Relaxed structures: C2/m Ni3Sn4(100) on C2/m Nb6C5(110)

4 cells of Ni3Sn4(100) on 3 of Nb6C5(110), with [010] along [1-1-2]; the film is strained by +3.5% and +1.7% in the plane and −2.0% along its normal. The learned potential PET-MAD placed the film on the substrate, for up to three pairs of terminations. DFT then relaxed up to 6 Å on each side of the interface, with the rest of the substrate held and the rest of the film rigid, and the same atoms of each slab alone.

The interface (45 C, 54 Nb, 24 Ni and 32 Sn atoms), relaxed in r2SCAN+rVV10:
155
Lattice="-6.3918 5.3934 0 -10.016 -5.3934 0 0 0 38.4" pbc="T T F"
Nb -12.798 -1.4 7.215
Nb -7.329 -1.4 7.215
Nb -8.251 3.994 7.215
C -8.182 -3.231 7.492
C -9.104 2.163 7.492
C -3.635 2.163 7.492
Nb -15.503 0.193 7.991
Nb -10.034 0.193 7.991
Nb -4.564 0.193 7.991
C -11.03 -1.833 8.105
C -5.561 -1.833 8.105
C -6.483 3.561 8.105
Nb -11.917 -3.776 8.699
Nb -12.84 1.617 8.699
Nb -7.37 1.617 8.699
C -13.731 -0.476 8.909
C -8.262 -0.476 8.909
C -2.793 -0.476 8.909
Nb -9.222 -2.473 9.219
Nb -10.145 2.921 9.219
Nb -4.676 2.921 9.219
C -10.037 -4.479 9.683
C -10.96 0.915 9.683
C -5.491 0.915 9.683
Nb -12.014 -1.039 10.08
Nb -6.544 -1.039 10.08
Nb -7.467 4.355 10.08
C -7.335 -3.082 10.458
C -8.258 2.312 10.458
C -2.789 2.312 10.458
Nb -14.609 0.401 10.854
Nb -9.14 0.401 10.854
Nb -3.671 0.401 10.854
Nb -10.941 -3.78 11.598
Nb -11.863 1.613 11.598
Nb -6.394 1.613 11.598
C -12.79 -0.29 11.987
C -7.32 -0.29 11.987
C -1.851 -0.29 11.987
Nb -13.588 -2.344 12.416
Nb -8.118 -2.344 12.416
Nb -9.041 3.049 12.416
C -9.126 -4.298 12.741
C -10.049 1.096 12.741
C -4.58 1.096 12.741
Nb -10.955 -0.868 13.194
Nb -5.486 -0.868 13.194
Nb -6.409 4.525 13.194
C -11.861 -2.927 13.487
C -6.392 -2.927 13.487
C -7.314 2.466 13.487
Nb -13.689 0.408 13.78
Nb -8.22 0.408 13.78
Nb -2.751 0.408 13.78
C -9.126 -1.556 14.233
C -3.657 -1.556 14.233
C -4.58 3.837 14.233
Nb -10.134 -3.51 14.558
Nb -11.057 1.883 14.558
Nb -5.588 1.883 14.558
C -11.862 -0.167 14.999
C -6.39 -0.153 15.001
C -0.916 -0.166 14.988
Nb -12.771 -2.058 15.391
Nb -7.299 -2.045 15.365
Nb -8.215 3.339 15.384
Nb -10.036 -0.874 16.127
Nb -4.557 -0.863 16.123
Nb -5.49 4.521 16.143
C -10.936 -2.768 16.508
C -5.458 -2.766 16.501
C -6.385 2.629 16.526
Nb -12.651 0.58 16.915
Nb -7.175 0.593 16.931
Nb -1.699 0.577 16.922
C -13.683 -1.384 17.298
C -8.206 -1.365 17.253
C -2.725 -1.373 17.256
Nb -9.091 -3.362 17.691
Nb -10.024 2.056 17.723
Nb -4.553 2.025 17.786
C -10.031 -5.374 18.092
C -10.938 0.011 18.057
C -5.463 0.027 18.073
Nb -11.856 -2.075 18.347
Nb -6.373 -2.037 18.295
Nb -7.296 3.326 18.351
C -13.638 1.389 18.768
C -8.184 1.372 18.815
C -2.672 1.371 18.791
Nb -14.623 -0.638 19.036
Nb -9.141 -0.585 19.001
Nb -3.671 -0.593 18.993
C -9.981 -2.637 19.474
C -5.503 2.734 19.527
C -10.939 2.78 19.503
Nb -11.874 0.839 19.841
Nb -10.93 -4.46 19.863
Nb -6.415 0.869 19.888
Ni -8.14 -2.851 20.14
Ni -9.268 2.15 20.247
Ni -5.701 -1.949 20.879
Ni -13.039 -1.292 20.879
Sn -10.642 -1.464 21.48
Sn -4.028 0.016 21.718
Sn -7.332 2.986 21.651
Sn -14.233 0.74 21.756
Sn -7.64 -0.957 22.294
Sn -10.747 1.706 22.543
Sn -1.072 0.399 22.728
Sn -4.223 2.963 22.706
Ni -6.001 1.096 23.079
Ni -9.329 -3.057 23.157
Ni -12.438 -0.315 23.267
Ni -9.183 3.69 23.367
Ni -6.763 -3.181 23.797
Ni -9.869 -0.595 23.884
Ni -6.539 3.581 23.995
Ni -3.369 0.792 24.071
Sn -5.158 -1.188 24.386
Sn -8.251 1.427 24.402
Sn -11.637 -2.522 24.483
Sn -14.801 0.171 24.557
Sn -8.528 -2.131 25.561
Sn -11.72 0.593 25.58
Sn -5.187 1.907 25.617
Sn -1.963 -0.792 25.678
Ni -6.044 -2.415 26.42
Ni -9.24 0.281 26.42
Ni -2.634 1.63 26.42
Ni -5.83 4.326 26.42
Sn -10.164 -4.062 27.265
Sn -13.36 -1.366 27.265
Sn -6.754 -0.017 27.265
Sn -9.95 2.679 27.265
Sn -7.013 -3.572 28.453
Sn -10.209 -0.875 28.453
Sn -3.603 0.474 28.453
Sn -6.799 3.17 28.453
Ni -11.932 -2.917 28.838
Ni -5.326 -1.568 28.838
Ni -15.127 -0.22 28.838
Ni -8.522 1.128 28.838
Ni -9.334 -3.076 29.577
Ni -12.53 -0.379 29.577
Ni -5.924 0.969 29.577
Ni -9.12 3.666 29.577
Sn -7.648 -1.075 30.318
Sn -1.042 0.274 30.318
Sn -10.844 1.622 30.318
Sn -4.238 2.97 30.318
Sn -11.232 -2.083 31.241
Sn -4.626 -0.735 31.241
Sn -14.428 0.614 31.241
Sn -7.822 1.962 31.241

The strained slab of C2/m Ni3Sn4(100) alone (24 Ni and 32 Sn atoms), relaxed in r2SCAN+rVV10:
56
Lattice="-6.3918 5.3934 0 -10.016 -5.3934 0 0 0 24" pbc="T T F"
Sn -10.983 -3.019 6.848
Ni -8.653 -2.162 6.947
Ni -12.666 -1.169 7.224
Sn -10.324 -0.094 7.517
Sn -4.19 -0.048 7.613
Sn -13.549 1.313 7.576
Sn -7.499 2.485 7.66
Ni -5.598 -2.074 8.108
Sn -4.385 2.933 8.465
Sn -1.132 0.202 8.671
Sn -7.69 -0.921 8.819
Ni -9.204 3.739 9.235
Ni -9.389 -3.102 9.257
Ni -10.817 1.663 9.308
Ni -12.494 -0.256 9.38
Ni -6.026 1.019 9.371
Ni -6.588 3.52 10.03
Ni -6.858 -3.248 10.096
Ni -9.986 -0.617 10.117
Ni -3.434 0.839 10.052
Sn -11.742 -2.568 10.315
Sn -14.906 0.115 10.387
Sn -8.45 1.56 10.433
Sn -5.037 -1.284 10.472
Sn -8.614 -2.152 11.677
Sn -1.983 -0.727 11.655
Sn -11.756 0.62 11.664
Sn -5.18 1.971 11.658
Ni -6.08 -2.372 12.463
Ni -9.276 0.324 12.463
Ni -2.67 1.673 12.463
Ni -5.866 4.369 12.463
Sn -10.2 -4.019 13.308
Sn -13.396 -1.323 13.308
Sn -6.79 0.026 13.308
Sn -9.986 2.722 13.308
Sn -7.05 -3.529 14.496
Sn -10.245 -0.832 14.496
Sn -3.639 0.517 14.496
Sn -6.835 3.213 14.496
Ni -11.968 -2.874 14.881
Ni -5.362 -1.525 14.881
Ni -15.164 -0.177 14.881
Ni -8.558 1.171 14.881
Ni -9.37 -3.033 15.621
Ni -12.566 -0.336 15.621
Ni -5.96 1.012 15.621
Ni -9.156 3.709 15.621
Sn -7.685 -1.032 16.361
Sn -1.079 0.317 16.361
Sn -10.88 1.665 16.361
Sn -4.275 3.013 16.361
Sn -11.269 -2.04 17.285
Sn -4.663 -0.692 17.285
Sn -14.464 0.657 17.285
Sn -7.859 2.005 17.285

The interface (45 C, 54 Nb, 24 Ni and 32 Sn atoms), relaxed in r2SCAN+rVV10:
155
Lattice="-6.3918 5.3934 0 -10.016 -5.3934 0 0 0 38.4" pbc="T T F"
C -14.599 -0.839 7.015
C -9.13 -0.839 7.015
C -3.661 -0.839 7.015
Nb -9.973 -2.536 7.403
Nb -10.895 2.857 7.403
Nb -5.426 2.857 7.403
Nb -12.903 -1.281 8.114
Nb -7.434 -1.281 8.114
Nb -8.356 4.113 8.114
C -8.26 -3.2 8.359
C -9.183 2.194 8.359
C -3.713 2.194 8.359
Nb -15.452 0.151 8.812
Nb -9.983 0.151 8.812
Nb -4.514 0.151 8.812
C -10.969 -1.842 9.088
C -5.5 -1.842 9.088
C -6.423 3.552 9.088
Nb -11.916 -3.783 9.599
Nb -12.839 1.61 9.599
Nb -7.37 1.61 9.599
C -13.719 -0.455 9.873
C -8.25 -0.455 9.873
C -2.781 -0.455 9.873
Nb -9.175 -2.5 10.277
Nb -10.098 2.893 10.277
Nb -4.629 2.893 10.277
C -10.055 -4.474 10.648
C -10.978 0.92 10.648
C -5.509 0.92 10.648
Nb -11.944 -1.038 10.973
Nb -6.475 -1.038 10.973
Nb -7.397 4.355 10.973
C -7.313 -3.089 11.403
C -8.235 2.305 11.403
C -2.766 2.305 11.403
Nb -14.613 0.394 11.787
Nb -9.144 0.394 11.787
Nb -3.675 0.394 11.787
Nb -10.955 -3.798 12.541
Nb -11.878 1.595 12.541
Nb -6.409 1.595 12.541
C -12.783 -0.304 12.921
C -7.314 -0.304 12.921
C -1.845 -0.304 12.921
Nb -13.588 -2.344 13.358
Nb -8.118 -2.344 13.358
Nb -9.041 3.049 13.358
C -9.126 -4.298 13.682
C -10.049 1.096 13.682
C -4.58 1.096 13.682
Nb -10.955 -0.868 14.136
Nb -5.486 -0.868 14.136
Nb -6.409 4.525 14.136
C -11.861 -2.927 14.429
C -6.392 -2.927 14.429
C -7.314 2.466 14.429
Nb -13.694 0.401 14.708
Nb -8.227 0.401 14.715
Nb -2.755 0.402 14.717
C -9.127 -1.551 15.172
C -3.666 -1.547 15.192
C -4.581 3.84 15.167
Nb -10.135 -3.513 15.484
Nb -11.059 1.881 15.487
Nb -5.594 1.874 15.486
C -11.865 -0.171 15.93
C -6.398 -0.17 15.944
C -0.937 -0.169 15.934
Nb -12.776 -2.057 16.314
Nb -7.309 -2.062 16.32
Nb -8.231 3.334 16.322
Nb -5.492 4.493 17.049
Nb -10.03 -0.895 17.084
Nb -4.568 -0.894 17.104
C -6.397 2.623 17.441
C -10.961 -2.759 17.455
C -5.454 -2.768 17.467
Nb -12.603 0.594 17.873
Nb -7.187 0.615 17.865
Nb -1.717 0.615 17.876
C -13.681 -1.383 18.235
C -8.217 -1.375 18.265
C -2.751 -1.359 18.268
Nb -9.181 -3.362 18.588
Nb -10.058 2.034 18.648
Nb -4.627 2.044 18.633
C -10.011 -5.355 18.928
C -10.925 0.014 18.946
C -5.468 0.005 18.996
Nb -6.492 -2.083 19.236
Nb -7.372 3.379 19.238
Nb -11.954 -2.088 19.301
C -13.785 1.366 19.546
C -2.777 1.408 19.647
C -8.213 1.408 19.736
Nb -14.656 -0.488 19.926
Nb -9.185 -0.432 19.996
Nb -3.665 -0.409 20.032
Ni -6.513 0.74 20.456
Ni -8.983 2.412 21.192
Ni -13.323 1.483 21.288
Sn -4.23 2.303 21.607
Ni -12.561 -1.085 21.789
Sn -10.97 1.002 21.785
Sn -7.393 4.768 21.766
Sn -7.256 -1.491 21.948
Sn -10.755 -2.722 22.274
Sn -4.293 -1.309 22.763
Sn -7.431 1.434 22.917
Sn -14.407 0.096 22.995
Ni -2.716 0.787 23.228
Ni -9.302 -0.593 23.269
Ni -5.924 3.448 23.543
Ni -6.127 -3.238 23.58
Ni -10.273 -4.777 24.048
Ni -9.854 1.916 24.03
Ni -13.411 -2.171 24.103
Ni -6.649 -0.74 24.281
Sn -11.632 -0.259 24.49
Sn -8.534 -2.729 24.619
Sn -4.926 1.214 24.662
Sn -8.239 3.99 24.677
Sn -11.943 -3.686 25.719
Sn -5.286 -2.411 25.837
Sn -8.555 0.333 25.764
Sn -15.135 -1.025 25.855
Ni -9.41 -4.007 26.599
Ni -12.606 -1.31 26.599
Ni -6 0.038 26.599
Ni -9.196 2.735 26.599
Sn -10.124 -1.606 27.444
Sn -3.518 -0.258 27.444
Sn -13.32 1.091 27.444
Sn -6.714 2.439 27.444
Sn -6.976 -1.113 28.632
Sn -0.37 0.236 28.632
Sn -10.172 1.584 28.632
Sn -3.566 2.932 28.632
Ni -8.697 -3.156 29.017
Ni -11.893 -0.459 29.017
Ni -5.287 0.889 29.017
Ni -8.483 3.586 29.017
Ni -9.292 -0.621 29.757
Ni -2.686 0.728 29.757
Ni -12.488 2.076 29.757
Ni -5.882 3.424 29.757
Sn -11.015 -2.666 30.498
Sn -4.409 -1.318 30.498
Sn -14.21 0.03 30.498
Sn -7.605 1.379 30.498
Sn -7.994 -2.326 31.421
Sn -11.189 0.371 31.421
Sn -4.583 1.72 31.421
Sn -7.779 4.416 31.421

The interface (45 C, 54 Nb, 24 Ni and 32 Sn atoms), relaxed in r2SCAN+rVV10:
155
Lattice="-6.3918 5.3934 0 -10.016 -5.3934 0 0 0 38.4" pbc="T T F"
Nb -10.96 -2.949 7.226
Nb -5.49 -2.949 7.226
Nb -6.413 2.444 7.226
C -12.698 0.598 7.471
C -7.229 0.598 7.471
C -1.759 0.598 7.471
Nb -13.65 -1.297 7.925
Nb -8.181 -1.297 7.925
Nb -2.712 -1.297 7.925
C -9.177 -3.393 8.082
C -10.1 2.001 8.082
C -4.631 2.001 8.082
Nb -10.958 -0.009 8.58
Nb -5.489 -0.009 8.58
Nb -0.019 -0.009 8.58
C -11.907 -2.018 8.869
C -6.438 -2.018 8.869
C -7.36 3.376 8.869
Nb -7.479 -3.97 9.204
Nb -8.401 1.424 9.204
Nb -2.932 1.424 9.204
C -14.588 -0.617 9.647
C -9.119 -0.617 9.647
C -3.649 -0.617 9.647
Nb -10.077 -2.51 10.049
Nb -10.999 2.883 10.049
Nb -5.53 2.883 10.049
Nb -12.784 -1.314 10.804
Nb -7.315 -1.314 10.804
Nb -8.237 4.079 10.804
C -8.238 -3.223 11.156
C -9.16 2.17 11.156
C -3.691 2.17 11.156
Nb -15.442 0.13 11.589
Nb -9.973 0.13 11.589
Nb -4.503 0.13 11.589
C -10.971 -1.836 11.932
C -5.502 -1.836 11.932
C -6.424 3.557 11.932
Nb -11.878 -3.796 12.381
Nb -12.8 1.598 12.381
Nb -7.331 1.598 12.381
C -13.706 -0.461 12.674
C -8.237 -0.461 12.674
C -2.768 -0.461 12.674
Nb -9.143 -2.52 12.966
Nb -10.065 2.874 12.966
Nb -4.596 2.874 12.966
C -10.049 -4.484 13.42
C -10.971 0.91 13.42
C -5.502 0.91 13.42
Nb -11.979 -1.044 13.745
Nb -6.51 -1.044 13.745
Nb -7.433 4.349 13.745
C -7.314 -3.084 14.182
C -8.237 2.309 14.182
C -2.768 2.309 14.182
Nb -14.612 0.411 14.562
Nb -9.143 0.411 14.562
Nb -3.673 0.411 14.562
Nb -10.951 -3.791 15.311
Nb -11.879 1.588 15.31
Nb -6.401 1.602 15.319
C -12.777 -0.305 15.699
C -7.319 -0.291 15.703
C -1.845 -0.297 15.7
Nb -13.58 -2.33 16.148
Nb -8.138 -2.342 16.129
Nb -9.039 3.06 16.117
C -10.042 1.086 16.445
C -9.116 -4.313 16.455
C -4.569 1.102 16.47
Nb -10.939 -0.875 16.905
Nb -5.465 -0.856 16.892
Nb -6.379 4.494 16.854
C -6.385 -2.903 17.191
C -7.304 2.466 17.204
C -11.873 -2.918 17.271
Nb -13.685 0.401 17.515
Nb -8.22 0.418 17.5
Nb -2.71 0.397 17.499
C -9.127 -1.534 17.98
C -3.665 -1.514 17.988
C -4.57 3.842 18.011
Nb -11.011 1.892 18.222
Nb -10.106 -3.553 18.26
Nb -5.557 1.882 18.277
C -0.883 -0.207 18.68
C -11.821 -0.179 18.764
C -6.357 -0.177 18.751
Nb -7.258 -2.085 19.022
Nb -8.202 3.277 19.018
Nb -12.67 -2.066 19.108
Nb -4.618 -0.871 19.841
Nb -10.013 -0.831 19.835
Nb -5.57 4.526 19.798
Ni -12.901 0.934 20.006
C -5.473 -2.746 20.13
Ni -7.238 0.855 20.151
C -10.894 -2.738 20.251
C -6.468 2.662 20.274
Ni -9.111 -3.55 20.569
Ni -10.069 2.191 20.777
Sn -4.325 1.945 21.136
Sn -2.039 -0.758 21.555
Sn -7.938 -1.641 21.787
Sn -11.499 0.521 21.977
Ni -6.396 3.124 22.206
Sn -11.511 -2.922 22.463
Sn -14.863 -0.045 22.474
Sn -8.353 1.271 22.548
Sn -5.055 -1.562 22.746
Ni -3.469 0.55 23.175
Ni -6.813 -3.54 23.381
Ni -9.963 -0.911 23.352
Ni -4.082 3.003 23.747
Ni -0.896 0.177 23.797
Ni -10.554 1.718 24.02
Ni -7.407 -0.984 24.102
Sn -9.152 -3.15 24.435
Sn -5.775 1.079 24.354
Sn -12.391 -0.441 24.5
Sn -8.932 3.758 24.556
Sn -5.838 4.085 25.463
Sn -2.675 1.43 25.556
Sn -6.054 -2.65 25.703
Sn -9.259 0.057 25.665
Ni -10.161 -4.28 26.415
Ni -13.357 -1.583 26.415
Ni -6.751 -0.235 26.415
Ni -9.946 2.462 26.415
Sn -10.871 -1.882 27.26
Sn -4.265 -0.534 27.26
Sn -14.066 0.815 27.26
Sn -7.461 2.163 27.26
Sn -7.72 -1.391 28.447
Sn -1.114 -0.043 28.447
Sn -10.916 1.306 28.447
Sn -4.31 2.654 28.447
Ni -9.442 -3.433 28.833
Ni -12.638 -0.736 28.833
Ni -6.032 0.612 28.833
Ni -9.228 3.309 28.833
Ni -6.845 -3.592 29.572
Ni -10.04 -0.895 29.572
Ni -3.434 0.453 29.572
Ni -6.63 3.15 29.572
Sn -11.765 -2.939 30.313
Sn -5.159 -1.591 30.313
Sn -14.961 -0.243 30.313
Sn -8.355 1.106 30.313
Sn -8.743 -2.599 31.236
Sn -11.939 0.097 31.236
Sn -5.333 1.446 31.236
Sn -8.529 4.142 31.236
